Relaxed point defects in ZnSeInAs (Pmn21)

Each is one defect in a periodic cell, named by the atoms that it adds and removes. Nearby atoms may have rearranged, and its site needn't be the most stable one. Unless it was free, the lattice is the bulk crystal's, which may come from another functional.

Zn in place of one As atom (As11In12Se12Zn13, charge +3), relaxed in r2SCAN+rVV10:
48
Lattice="0 8.3104 -5.8352 0 8.3104 5.8352 12.5062 0 0" pbc="T T T"
Se 6.242 7.371 -4.476
Se 2.111 7.356 -4.436
Se 10.376 7.363 -4.44
In 6.261 5.179 -2.969
In 2.109 5.168 -2.892
In 10.408 5.174 -2.895
Zn 2.13 9.281 -2.861
Zn 6.251 9.285 -2.933
Zn 10.36 9.282 -2.857
Se 12.5 9.198 -1.57
Se 4.187 9.214 -1.534
Se 8.308 9.217 -1.525
As 0.004 5.313 -1.424
As 4.199 5.36 -1.408
As 8.319 5.359 -1.404
As 4.148 13.67 -1.394
As 8.371 13.679 -1.398
In 4.236 11.424 -0.093
In 8.278 11.435 -0.097
In 4.218 3.175 -0.021
In 8.301 3.177 -0.014
In 12.497 3.197 0.043
Zn 0 7.261 -0.028
Zn 4.235 7.3 0.004
Zn 8.261 7.3 0.007
Zn 4.189 15.645 -0.014
Zn 8.29 15.652 -0.013
In 0.004 10.982 0.313
Zn 12.498 16.077 0.38
Se 2.075 7.394 1.373
Se 6.248 7.404 1.42
Se 10.425 7.384 1.352
As 2.096 2.889 1.5
As 10.407 2.903 1.525
As 6.255 2.966 1.548
As 2.195 11.312 1.513
As 6.258 11.287 1.5
As 10.317 11.31 1.516
In 2.185 5.111 2.789
In 10.367 5.126 2.82
In 6.26 5.19 2.878
Zn 2.229 9.332 2.915
Zn 6.26 9.344 2.931
Zn 10.293 9.318 2.901
Zn 0.001 6.699 3.465
Se 0.01 9.174 4.223
Se 4.206 9.271 4.332
Se 8.316 9.277 4.331

Zn in place of one As atom (As11In12Se12Zn13, charge -1), relaxed in r2SCAN+rVV10:
48
Lattice="0 8.3104 -5.8352 0 8.3104 5.8352 12.5062 0 0" pbc="T T T"
Se 1.989 7.286 -4.491
Se 6.194 7.35 -4.459
Se 10.235 7.499 -4.286
Zn 2.086 9.222 -2.954
In 2.089 5.136 -2.918
In 6.268 5.155 -2.936
In 10.438 5.196 -2.927
Zn 6.213 9.313 -2.929
Zn 10.427 9.461 -2.802
Se 4.15 9.219 -1.522
Se 0.054 9.29 -1.512
Se 8.282 9.304 -1.515
As 4.017 13.587 -1.485
As 8.451 13.707 -1.477
As 0.009 5.337 -1.382
As 4.189 5.35 -1.404
As 8.344 5.336 -1.393
Zn 0.033 13.686 -1.214
In 4.221 3.11 -0.083
In 12.479 3.076 -0.049
Zn 0.062 7.343 -0.021
Zn 4.168 7.292 0.039
Zn 8.285 7.329 -0.032
In 4.169 11.444 -0.009
In 8.419 11.532 -0.028
Zn 4.105 15.509 -0.007
Zn 8.276 15.615 -0.004
In 8.379 3.173 0.064
In 0.25 11.52 0.059
Zn 12.168 15.588 0.109
Se 10.4 7.548 1.242
As 2.126 2.791 1.365
Se 2.095 7.277 1.41
Se 6.256 7.367 1.407
As 6.249 2.983 1.528
As 6.307 11.289 1.477
As 10.522 11.333 1.484
As 10.465 3.116 1.616
As 2.211 11.154 1.684
In 1.794 4.897 2.818
In 10.696 5.49 2.843
Zn 6.301 9.327 2.912
Zn 10.42 9.385 2.907
In 6.239 5.171 2.971
Zn 2.105 9.147 3.009
Se 4.237 9.166 4.314
Se 12.461 9.158 4.315
Se 8.364 9.291 4.333

Zn in place of one As atom (As11In12Se12Zn13, charge -3), relaxed in r2SCAN+rVV10:
48
Lattice="0 8.3104 -5.8352 0 8.3104 5.8352 12.5062 0 0" pbc="T T T"
Se 6.254 7.357 -4.438
Se 10.346 7.413 -4.361
Se 2.175 7.432 -4.343
In 2.064 5.144 -2.964
In 10.448 5.141 -2.958
In 6.253 5.154 -2.907
Zn 6.253 9.348 -2.939
Zn 2.105 9.38 -2.869
Zn 10.41 9.359 -2.889
Se 0.001 9.21 -1.548
Se 4.211 9.299 -1.504
Se 8.302 9.295 -1.512
As 4.082 13.621 -1.478
As 8.449 13.627 -1.469
As 0.004 5.343 -1.394
As 4.154 5.33 -1.406
As 8.353 5.335 -1.407
Zn 0.016 13.835 -1.228
In 12.486 11.582 -0.18
In 12.5 3.088 -0.058
In 4.147 3.111 -0.02
In 8.345 3.109 -0.033
Zn 0.005 7.327 -0.006
Zn 4.181 7.319 -0.018
Zn 8.337 7.324 -0.014
In 4.105 11.508 0.035
In 8.384 11.505 0.036
Zn 4.164 15.53 -0.007
Zn 8.339 15.533 -0.001
Zn 0.019 15.604 0.184
Se 2.122 7.41 1.317
Se 10.397 7.394 1.318
Se 6.257 7.328 1.383
As 2.085 2.986 1.495
As 6.251 3 1.493
As 10.405 2.974 1.484
As 2.016 11.222 1.545
As 6.245 11.281 1.513
As 10.472 11.216 1.555
In 1.806 5.194 2.94
In 10.728 5.163 2.947
Zn 6.247 9.286 2.895
Zn 10.421 9.252 2.946
In 6.27 5.142 3.023
Zn 2.081 9.267 2.95
Se 4.194 9.198 4.309
Se 8.307 9.191 4.303
Se 12.503 9.189 4.342

Zn in place of one As atom (As11In12Se12Zn13, charge +2, atomic moments summing to 0.6 μB), relaxed in r2SCAN+rVV10:
48
Lattice="0 8.3104 -5.8352 0 8.3104 5.8352 12.5062 0 0" pbc="T T T"
Se 2.102 7.266 -4.468
Se 6.254 7.385 -4.47
Se 10.37 7.371 -4.437
In 2.083 5.077 -2.906
In 10.42 5.134 -2.942
In 6.258 5.184 -2.947
Zn 2.093 9.193 -2.917
Zn 6.209 9.275 -2.873
Zn 10.408 9.278 -2.844
Se 0.017 9.168 -1.549
Se 4.134 9.208 -1.486
Se 8.314 9.254 -1.524
As 4.168 5.34 -1.407
As 8.343 5.345 -1.409
As 12.498 5.328 -1.417
As 4.103 13.618 -1.387
As 8.314 13.689 -1.398
In 0.204 11.48 -0.234
In 4.183 3.178 0.024
In 8.327 3.177 0.019
Zn 0.041 7.282 0.002
Zn 4.23 7.269 0.019
Zn 8.245 7.314 -0.031
In 4.273 11.435 0.012
In 8.366 11.468 -0.031
Zn 4.195 15.61 -0.034
Zn 8.316 15.684 -0.045
In 12.5 3.237 0.091
Zn 12.487 16.067 0.359
Se 10.41 7.425 1.332
As 10.579 11.382 1.321
Se 6.245 7.385 1.433
As 2.083 2.874 1.549
As 6.251 2.931 1.547
Se 2.01 7.18 1.541
As 2.147 11.24 1.483
As 6.33 11.274 1.543
As 10.416 2.953 1.593
Zn 10.375 9.444 2.786
In 6.197 5.15 2.883
In 10.391 5.192 2.91
Zn 2.194 9.263 2.867
Zn 6.262 9.332 2.967
Zn 12.505 6.885 3.165
In 1.78 4.758 3.337
Se 0.001 9.206 4.241
Se 4.179 9.275 4.333
Se 8.39 9.321 4.281

Zn in place of one As atom (As11In12Se12Zn13, charge -2, atomic moments summing to 0.6 μB), relaxed in r2SCAN+rVV10:
48
Lattice="0 8.3104 -5.8352 0 8.3104 5.8352 12.5062 0 0" pbc="T T T"
Se 6.241 7.35 -4.454
Se 2.105 7.378 -4.399
Se 10.311 7.45 -4.323
In 2.075 5.144 -2.938
In 6.263 5.158 -2.921
In 10.446 5.16 -2.948
Zn 2.105 9.314 -2.888
Zn 6.244 9.318 -2.931
Zn 10.417 9.399 -2.846
Se 0.022 9.238 -1.531
Se 4.189 9.267 -1.507
Se 8.3 9.295 -1.508
As 4.016 13.611 -1.486
As 8.461 13.66 -1.488
As 0.004 5.336 -1.386
As 4.172 5.343 -1.407
As 8.352 5.331 -1.403
Zn 12.488 13.773 -1.202
In 12.495 3.07 -0.072
In 0.133 11.541 -0.085
In 4.188 3.124 -0.038
In 8.353 3.137 0.016
Zn 0.022 7.333 -0.013
Zn 4.165 7.309 0.007
Zn 8.301 7.318 -0.023
In 4.139 11.49 0.019
In 8.414 11.52 0.004
Zn 4.149 15.525 -0.011
Zn 8.336 15.558 -0.004
Zn 12.394 15.605 0.181
Se 10.39 7.48 1.285
As 2.1 2.886 1.432
Se 6.248 7.345 1.394
Se 2.097 7.351 1.363
As 6.25 2.99 1.526
As 10.438 3.023 1.531
As 6.281 11.294 1.49
As 10.509 11.267 1.515
As 2.109 11.194 1.612
In 10.717 5.318 2.842
In 1.746 5.04 2.865
Zn 6.265 9.312 2.894
Zn 10.412 9.327 2.941
In 6.24 5.161 3.012
Zn 2.089 9.219 2.98
Se 4.211 9.196 4.315
Se 8.324 9.235 4.32
Se 12.483 9.163 4.331

In in place of one Se atom (As12In13Se11Zn12, charge +1), relaxed in r2SCAN+rVV10:
48
Lattice="0 8.3104 -5.8352 0 8.3104 5.8352 12.5062 0 0" pbc="T T T"
Se 2.182 7.224 -4.582
Se 6.27 7.38 -4.437
Se 10.489 7.544 -4.312
In 2.048 5.033 -3.053
Zn 2.499 9.031 -3.041
In 6.188 5.185 -2.904
In 10.365 5.286 -2.863
Zn 6.307 9.319 -2.923
Zn 10.131 9.6 -2.913
In 0.241 9.121 -1.735
Se 4.322 9.176 -1.476
As 0.019 5.292 -1.428
As 4.068 5.256 -1.414
As 8.269 5.424 -1.379
Se 8.272 9.331 -1.428
As 4.232 13.577 -1.413
As 8.377 13.727 -1.368
As 12.476 13.745 -1.382
In 12.118 11.441 -0.213
In 8.298 3.177 -0.078
Zn 4.264 15.57 -0.086
In 0.039 3.086 -0.004
In 4.144 3.095 0.046
Zn 4.211 7.201 0.005
In 4.09 11.404 0.01
Zn 0.005 15.683 0.043
Zn 8.327 7.348 0.057
In 8.253 11.555 0.069
Zn 8.373 15.673 0.075
Zn 0.137 6.967 0.234
Se 10.485 7.508 1.323
As 1.861 11.174 1.316
Se 6.255 7.372 1.427
As 6.273 2.971 1.518
As 10.401 3.136 1.464
Se 2.173 7.312 1.463
As 2.046 2.852 1.642
As 6.164 11.295 1.556
As 10.316 11.393 1.625
In 6.314 5.162 2.912
In 10.434 5.32 2.887
Zn 2.079 9.35 2.891
Zn 6.243 9.327 2.95
In 2.091 5.096 3.007
Zn 10.424 9.386 2.956
Se 0.009 9.25 4.299
Se 4.146 9.252 4.303
Se 8.342 9.252 4.324

In in place of one Se atom (As12In13Se11Zn12, charge +3), loosely relaxed in r2SCAN+rVV10:
48
Lattice="0 8.3104 -5.8352 0 8.3104 5.8352 12.5062 0 0" pbc="T T T"
Se 2.085 7.353 -4.444
Se 6.256 7.406 -4.411
Se 10.427 7.362 -4.43
Zn 2.653 9.382 -3.208
Zn 9.863 9.403 -3.199
In 6.241 5.175 -2.958
In 2.167 5.117 -2.892
In 10.313 5.116 -2.891
Zn 6.246 9.314 -2.865
In 0.008 8.424 -2.322
As 12.491 5.384 -1.455
As 4.207 5.364 -1.374
As 8.273 5.355 -1.372
Se 4.226 9.246 -1.44
Se 8.271 9.262 -1.45
As 0.006 13.744 -1.431
As 4.228 13.69 -1.367
As 8.3 13.686 -1.367
In 0.003 3.135 -0.035
In 8.275 3.148 -0.017
In 4.204 3.159 -0.015
Zn 8.328 7.285 0.036
In 4.214 11.502 -0.005
In 8.282 11.503 0.003
Zn 4.247 15.664 -0.003
Zn 8.269 15.657 -0.003
Zn 12.502 15.701 -0.029
Zn 4.201 7.273 0.062
In 12.501 11.818 0.243
Zn 0.002 6.854 0.43
Se 2.116 7.389 1.431
Se 6.266 7.404 1.412
Se 10.396 7.391 1.43
As 2.071 3.064 1.513
As 10.422 3.07 1.488
As 2.125 11.238 1.516
As 10.373 11.239 1.518
As 6.241 2.96 1.564
As 6.246 11.261 1.561
In 6.265 5.192 2.88
In 2.157 5.202 2.99
In 10.366 5.197 2.982
Zn 2.084 9.313 2.981
Zn 6.248 9.307 2.974
Zn 10.414 9.315 2.983
Se 4.156 9.273 4.33
Se 8.343 9.264 4.329
Se 12.503 9.295 4.298

In in place of one Se atom (As12In13Se11Zn12, charge -1), loosely relaxed in r2SCAN+rVV10:
48
Lattice="0 8.3104 -5.8352 0 8.3104 5.8352 12.5062 0 0" pbc="T T T"
Se 2.147 7.383 -4.497
Se 6.252 7.359 -4.487
Se 10.364 7.358 -4.508
In 2.109 5.192 -2.969
In 10.418 5.164 -2.983
Zn 6.247 9.324 -2.985
In 6.268 5.184 -2.908
Zn 10.204 9.179 -2.772
Zn 2.295 9.208 -2.747
In 12.497 9.012 -1.715
Se 8.17 9.247 -1.472
Se 4.335 9.25 -1.465
As 0.006 5.212 -1.431
As 4.164 5.355 -1.404
As 8.368 5.351 -1.402
As 4.166 13.605 -1.444
As 8.326 13.604 -1.435
As 0.001 13.779 -1.426
In 0.015 11.402 -0.355
Zn 4.182 15.576 -0.063
Zn 8.324 15.58 -0.061
In 12.504 3.035 0.011
In 4.111 3.136 -0.033
In 8.395 3.129 -0.035
Zn 4.197 7.296 0.02
Zn 8.302 7.294 0.02
In 8.369 11.449 0.038
In 4.132 11.459 0.046
Zn 0.011 15.671 0.036
Zn 12.491 6.981 0.122
As 6.253 2.948 1.42
Se 6.247 7.349 1.439
Se 2.081 7.391 1.363
Se 10.411 7.363 1.377
As 10.528 11.305 1.444
As 1.978 11.33 1.468
As 6.255 11.302 1.535
As 2.083 2.876 1.577
As 10.42 2.865 1.581
In 2.061 5.149 2.88
In 6.248 5.091 2.883
In 10.437 5.128 2.901
Zn 6.249 9.333 2.932
Zn 2.072 9.376 2.88
Zn 10.429 9.365 2.872
Se 4.151 9.244 4.279
Se 8.353 9.239 4.273
Se 12.503 9.224 4.274

In in place of one Se atom (As12In13Se11Zn12, charge -3), loosely relaxed in r2SCAN+rVV10:
48
Lattice="0 8.3104 -5.8352 0 8.3104 5.8352 12.5062 0 0" pbc="T T T"
Se 2.177 7.342 -4.579
Se 10.323 7.337 -4.599
Se 6.258 7.392 -4.473
Zn 2.183 9.313 -2.961
Zn 10.299 9.285 -2.981
In 6.267 5.216 -2.928
In 2.008 5.283 -2.878
In 10.516 5.297 -2.875
Zn 6.25 9.352 -2.89
In 12.491 8.875 -1.875
Se 4.229 9.264 -1.503
Se 8.274 9.287 -1.5
As 4.179 5.418 -1.424
As 8.347 5.424 -1.413
As 4.161 13.565 -1.436
As 8.314 13.556 -1.436
As 0.014 5.82 -1.276
As 12.503 13.43 -1.277
In 0.005 3.259 -0.338
In 0.012 10.95 -0.087
Zn 4.219 15.543 -0.073
Zn 8.281 15.543 -0.093
In 4.133 3.216 -0.036
In 8.384 3.217 -0.022
Zn 4.171 7.329 0.049
Zn 8.333 7.348 0.047
Zn 0.004 15.492 -0.047
In 4.094 11.438 0.076
In 8.396 11.444 0.093
Zn 12.48 7.793 0.41
As 6.253 2.947 1.436
As 10.486 2.95 1.411
As 2.033 2.951 1.398
Se 6.253 7.369 1.444
Se 2.184 7.349 1.548
As 6.242 11.308 1.544
Se 10.31 7.346 1.568
As 2.021 11.339 1.637
As 10.491 11.363 1.623
In 2.009 5.057 2.928
In 6.238 5.085 2.884
Zn 6.253 9.347 2.943
In 10.477 5.049 2.95
Zn 2.125 9.347 3.001
Zn 10.384 9.374 2.987
Se 12.503 9.11 4.303
Se 4.22 9.263 4.346
Se 8.292 9.271 4.342

In in place of one Se atom (As12In13Se11Zn12, charge +2, atomic moments summing to 0.5 μB), relaxed in r2SCAN+rVV10:
48
Lattice="0 8.3104 -5.8352 0 8.3104 5.8352 12.5062 0 0" pbc="T T T"
Se 2.137 7.297 -4.501
Se 10.375 7.304 -4.488
Se 6.255 7.351 -4.383
Zn 2.635 9.237 -3.214
Zn 9.846 9.257 -3.231
In 2.119 5.14 -2.915
In 6.249 5.131 -2.889
In 10.372 5.146 -2.898
Zn 6.242 9.276 -2.849
In 12.501 9.81 -2.363
As 4.163 5.322 -1.358
As 12.503 5.39 -1.439
Se 4.216 9.222 -1.434
Se 8.278 9.235 -1.444
As 4.232 13.631 -1.392
As 8.295 13.632 -1.395
As 8.327 5.315 -1.345
As 0.003 13.755 -1.346
In 0.006 3.16 -0.071
In 4.187 3.103 -0.009
In 8.297 3.092 -0.004
In 4.174 11.474 0.039
In 8.319 11.479 0.04
In 12.492 11.512 -0.002
Zn 4.248 15.581 0
Zn 8.265 15.578 0.004
Zn 0 15.716 0.042
Zn 4.198 7.247 0.069
Zn 8.33 7.259 0.053
Zn 0.008 6.961 0.325
Se 2.106 7.396 1.428
Se 6.264 7.375 1.428
Se 10.413 7.407 1.421
As 2.067 11.269 1.523
As 10.42 11.279 1.532
As 6.242 2.907 1.552
As 2.042 3.024 1.578
As 10.46 3.028 1.56
As 6.247 11.25 1.564
In 6.263 5.139 2.866
In 2.106 5.229 3.014
In 10.416 5.233 3.001
Zn 2.085 9.34 2.965
Zn 6.251 9.301 2.981
Zn 10.418 9.346 2.965
Se 4.155 9.224 4.337
Se 8.348 9.217 4.338
Se 12.504 9.282 4.319

In in place of one Se atom (As12In13Se11Zn12, charge -2, atomic moments summing to 0.6 μB), loosely relaxed in r2SCAN+rVV10:
48
Lattice="0 8.3104 -5.8352 0 8.3104 5.8352 12.5062 0 0" pbc="T T T"
Se 2.179 7.318 -4.61
Se 10.329 7.363 -4.608
Se 6.246 7.391 -4.469
Zn 2.254 9.189 -2.952
Zn 10.304 9.31 -2.995
In 6.244 5.211 -2.933
In 2.035 5.27 -2.908
In 10.475 5.327 -2.897
Zn 6.26 9.343 -2.898
In 12.505 8.91 -1.896
Se 4.254 9.253 -1.487
Se 8.286 9.308 -1.514
As 4.163 5.398 -1.405
As 8.325 5.448 -1.425
As 4.194 13.563 -1.444
As 8.313 13.591 -1.449
As 0.014 5.684 -1.298
As 12.489 13.427 -1.272
In 8.332 3.224 -0.077
In 12.497 3.246 -0.128
Zn 4.236 15.542 -0.088
Zn 12.501 15.526 -0.078
Zn 8.27 15.555 -0.078
In 4.116 3.192 -0.024
Zn 8.337 7.373 0.032
In 12.45 10.953 -0.014
Zn 4.186 7.318 0.053
In 4.109 11.443 0.066
In 8.383 11.472 0.064
Zn 0.072 7.649 0.37
As 6.242 2.939 1.434
As 10.394 2.993 1.428
Se 6.269 7.381 1.438
As 2.049 2.912 1.486
Se 10.372 7.387 1.505
As 6.246 11.306 1.537
Se 2.194 7.342 1.568
As 2.026 11.335 1.608
As 10.438 11.377 1.648
In 6.255 5.091 2.854
In 10.472 5.111 2.942
Zn 6.249 9.349 2.944
In 2.024 5.054 2.976
Zn 2.118 9.368 2.995
Zn 10.384 9.372 2.984
Se 12.502 9.217 4.317
Se 4.206 9.262 4.34
Se 8.295 9.264 4.331

In in place of one As atom (As11In13Se12Zn12, charge -2), loosely relaxed in r2SCAN+rVV10:
48
Lattice="0 8.3104 -5.8352 0 8.3104 5.8352 12.5062 0 0" pbc="T T T"
Se 6.256 7.355 -4.433
Se 2.17 7.437 -4.34
Se 10.344 7.432 -4.343
In 2.072 5.148 -2.957
In 10.443 5.148 -2.953
In 6.256 5.154 -2.912
Zn 6.252 9.34 -2.946
Zn 2.122 9.379 -2.854
Zn 10.392 9.378 -2.863
Se 0.002 9.189 -1.552
Se 4.218 9.29 -1.506
Se 8.292 9.289 -1.513
As 0.005 5.349 -1.402
As 4.16 5.333 -1.409
As 8.351 5.337 -1.411
As 4.142 13.63 -1.443
As 8.384 13.635 -1.438
In 0.009 13.816 -1.264
In 8.325 3.105 -0.059
In 12.494 11.422 -0.056
In 4.168 3.106 -0.05
In 12.503 3.13 -0.039
Zn 0.001 7.309 0.004
Zn 4.194 7.317 -0.022
Zn 8.325 7.32 -0.021
In 4.128 11.487 0.028
In 8.365 11.487 0.027
Zn 4.173 15.556 0.011
Zn 8.337 15.557 0.017
Zn 0.006 15.753 0.233
Se 2.128 7.422 1.312
Se 10.386 7.416 1.317
Se 6.258 7.333 1.379
As 2.109 2.953 1.468
As 6.25 2.988 1.486
As 10.385 2.95 1.458
As 6.247 11.276 1.522
As 2.062 11.214 1.569
As 10.43 11.212 1.575
In 2.012 5.178 2.844
In 10.515 5.165 2.845
Zn 6.25 9.281 2.894
In 6.266 5.141 2.974
Zn 2.095 9.262 2.968
Zn 10.407 9.258 2.97
Se 4.201 9.189 4.307
Se 8.301 9.183 4.305
Se 12.504 9.247 4.338

In in place of one As atom (As11In13Se12Zn12, charge -1, atomic moments summing to 0.6 μB), loosely relaxed in r2SCAN+rVV10:
48
Lattice="0 8.3104 -5.8352 0 8.3104 5.8352 12.5062 0 0" pbc="T T T"
Se 2.124 7.392 -4.389
Se 6.247 7.351 -4.446
Se 10.32 7.451 -4.323
In 2.082 5.149 -2.938
In 6.263 5.158 -2.92
In 10.44 5.159 -2.945
Zn 2.115 9.312 -2.864
Zn 6.248 9.319 -2.938
Zn 10.393 9.378 -2.82
Se 0.013 9.198 -1.538
Se 4.201 9.272 -1.513
Se 8.288 9.288 -1.504
As 4.072 13.627 -1.451
As 0.005 5.346 -1.4
As 4.173 5.345 -1.409
As 8.35 5.337 -1.406
As 8.409 13.654 -1.441
In 12.48 13.78 -1.236
In 0.004 3.12 -0.058
In 4.202 3.122 -0.054
In 8.337 3.13 -0.022
Zn 0.017 7.306 0
Zn 4.178 7.314 -0.01
Zn 8.29 7.317 -0.024
In 0.081 11.385 0.004
In 4.147 11.475 0.013
In 8.393 11.488 0.016
Zn 4.165 15.559 0.007
Zn 8.332 15.582 0.018
Zn 12.434 15.776 0.232
Se 2.109 7.399 1.349
Se 10.384 7.473 1.289
As 2.118 2.871 1.431
Se 6.245 7.349 1.39
As 6.257 2.984 1.515
As 10.423 2.957 1.493
As 6.27 11.292 1.5
As 2.124 11.202 1.611
As 10.462 11.238 1.558
In 10.483 5.251 2.732
In 1.965 5.089 2.756
Zn 6.263 9.308 2.891
In 6.242 5.159 2.967
Zn 2.116 9.248 3.001
Zn 10.401 9.295 2.974
Se 4.225 9.197 4.319
Se 8.312 9.218 4.321
Se 12.498 9.232 4.325

In in place of one Zn atom (As12In13Se12Zn11, charge +1), relaxed in r2SCAN+rVV10:
48
Lattice="0 8.3104 -5.8352 0 8.3104 5.8352 12.5062 0 0" pbc="T T T"
Se 2.084 7.38 -4.443
Se 6.253 7.38 -4.446
Se 10.422 7.378 -4.444
In 2.16 5.168 -2.975
In 10.347 5.167 -2.976
In 6.253 5.181 -2.945
Zn 2.139 9.316 -2.928
Zn 6.253 9.31 -2.92
Zn 10.358 9.314 -2.927
Se 12.504 9.34 -1.596
As 0 5.19 -1.513
Se 4.184 9.242 -1.528
Se 8.319 9.24 -1.525
As 8.322 5.349 -1.395
As 4.183 5.351 -1.394
As 0.002 13.668 -1.404
As 4.19 13.652 -1.378
As 8.318 13.653 -1.378
In 4.184 3.142 -0.022
In 8.311 3.141 -0.021
In 12.5 3.08 0.035
In -0.001 7.266 -0.009
Zn 4.227 7.315 -0.003
Zn 8.281 7.311 -0.002
In 4.191 11.438 -0.018
In 8.306 11.438 -0.018
In 12.502 11.5 0.025
Zn 0.001 15.605 0.03
Zn 4.172 15.616 0.024
Zn 8.335 15.616 0.023
Se 6.253 7.39 1.416
As 2.104 2.972 1.514
As 6.248 2.972 1.526
As 10.391 2.971 1.515
Se 2.178 7.384 1.461
Se 10.327 7.384 1.463
As 2.1 11.263 1.506
As 6.249 11.272 1.538
As 10.398 11.264 1.505
In 6.255 5.171 2.904
In 2.11 5.128 2.952
In 10.401 5.128 2.954
Zn 6.249 9.323 2.955
Zn 2.087 9.361 2.985
Zn 10.413 9.365 2.987
Se 4.17 9.242 4.331
Se 8.33 9.243 4.33
Se 12.504 9.227 4.323

In in place of one Zn atom (As12In13Se12Zn11, charge -1), relaxed in r2SCAN+rVV10:
48
Lattice="0 8.3104 -5.8352 0 8.3104 5.8352 12.5062 0 0" pbc="T T T"
Se 2.075 7.322 -4.471
Se 10.421 7.325 -4.476
Se 6.245 7.388 -4.457
Zn 10.321 9.329 -3.069
In 6.245 5.136 -3.036
Zn 2.12 9.321 -3.05
In 1.981 5.139 -2.886
In 10.52 5.154 -2.881
Zn 6.232 9.323 -2.905
Se 12.467 9.477 -1.899
Se 4.142 9.224 -1.55
Se 8.332 9.236 -1.553
As 4.186 5.334 -1.499
As 8.311 5.344 -1.512
As 12.489 13.674 -1.433
As 0 5.592 -1.26
As 4.188 13.553 -1.31
As 8.298 13.579 -1.333
In 4.212 3.185 -0.054
In 8.275 3.196 -0.069
In 12.496 3.252 -0.082
Zn 8.262 7.255 -0.052
In 12.49 11.434 -0.084
Zn 4.303 7.247 -0.049
In 8.331 11.388 0.046
Zn -0.001 15.638 -0.013
Zn 4.157 15.574 0.016
Zn 8.341 15.576 0.021
In 4.174 11.363 0.064
In 0.086 8.151 0.617
As 2.109 2.97 1.406
As 10.371 2.985 1.398
Se 6.291 7.349 1.392
As 6.247 2.981 1.521
As 2.041 11.237 1.531
As 10.446 11.254 1.539
Se 2.568 7.209 1.635
Se 10.068 7.247 1.553
As 6.257 11.161 1.564
In 10.356 5.062 2.945
In 6.235 5.158 2.934
Zn 2.12 9.254 2.94
Zn 10.376 9.257 2.937
In 2.127 5.025 2.974
Zn 6.255 9.227 3.003
Se 12.502 9.262 4.306
Se 4.188 9.234 4.369
Se 8.318 9.23 4.367

Se in place of one As atom (As23In24Se25Zn24, charge +1), relaxed in r2SCAN+rVV10:
96
Lattice="0 8.3104 -11.6703 0 -8.3104 -11.6703 -12.5062 8.3104 0" pbc="T T T"
Se -10.42 7.372 -21.946
Zn -2.1 0.983 -20.4
In -10.414 5.163 -20.44
In -6.251 5.167 -20.449
Se -4.176 0.911 -19.027
Se 0 0.912 -19.037
As -12.505 5.329 -18.916
As -8.327 5.334 -18.909
As -4.168 5.337 -18.887
Zn -4.171 -1.025 -17.486
In -8.337 3.13 -17.523
In -4.194 3.11 -17.531
Zn -12.504 7.277 -17.485
Zn -8.333 7.286 -17.486
In 0 3.016 -17.435
Se -6.254 -0.937 -16.108
Se -2.085 -0.939 -16.115
Se -10.419 7.371 -16.115
Se -6.25 7.373 -16.108
As -10.421 2.954 -15.996
As -6.26 2.957 -15.982
As -2.118 2.972 -15.982
As -10.389 11.282 -15.981
In -2.085 -3.149 -14.611
Zn -10.429 0.999 -14.582
Zn -6.258 0.997 -14.569
Zn -2.086 0.991 -14.575
In -10.42 5.161 -14.611
In -6.255 5.167 -14.604
In -2.085 5.174 -14.585
Zn -10.421 9.301 -14.575
Zn -6.25 9.308 -14.569
Se -8.349 0.916 -13.197
Se -4.166 0.921 -13.193
Se -0.001 0.924 -13.198
Se -8.341 9.232 -13.193
Se -4.159 9.226 -13.196
As -4.162 -2.978 -13.073
As 0.001 -2.971 -13.083
As -8.343 5.333 -13.074
As -4.174 5.337 -13.07
As 0.001 5.333 -13.066
In -4.17 -5.187 -11.695
In -0.001 -5.179 -11.717
Zn -8.336 -1.016 -11.653
Zn -4.167 -1.019 -11.658
In -8.337 3.124 -11.695
In -4.174 3.129 -11.687
In 0 3.124 -11.682
Zn -12.504 7.294 -11.67
Zn -8.335 7.292 -11.659
Zn -4.167 7.294 -11.653
In -8.333 11.44 -11.687
Zn -12.504 15.603 -11.65
Se -6.247 -0.936 -10.28
Se -2.069 -0.935 -10.266
Se -10.433 7.377 -10.267
Se -6.256 7.374 -10.279
Se -2.083 7.372 -10.275
As -2.068 -5.376 -10.159
As -10.438 2.935 -10.16
As -6.261 2.957 -10.157
As -2.088 2.957 -10.158
As -10.418 11.268 -10.158
As -6.246 11.267 -10.157
In -2.177 -3.157 -8.835
In -10.326 5.155 -8.836
In -6.253 5.166 -8.779
In -2.089 5.162 -8.769
Zn -10.408 0.984 -8.73
Zn -6.255 0.999 -8.744
Zn -2.099 1.011 -8.734
Zn -10.409 9.321 -8.733
Zn -6.253 9.309 -8.744
Se -8.332 0.912 -7.357
Se -4.176 0.925 -7.36
Se -0.001 0.912 -7.372
Se -8.332 9.235 -7.36
Se -12.505 5.29 -7.243
As -8.336 5.337 -7.216
As -4.177 5.333 -7.238
In -8.313 3.111 -5.86
In -4.168 3.129 -5.852
Zn -4.177 -0.998 -5.819
Zn -0.002 -0.957 -5.794
In 0 3.131 -5.848
Zn -8.328 7.312 -5.819
Se -2.079 -0.949 -4.455
Se -10.427 7.361 -4.456
As -6.246 2.958 -4.313
As -2.085 2.955 -4.325
Zn -2.079 1 -2.911
In -10.42 5.174 -2.915
In -6.25 5.167 -2.933
Se 0 0.912 -1.526
As -8.33 5.337 -1.4
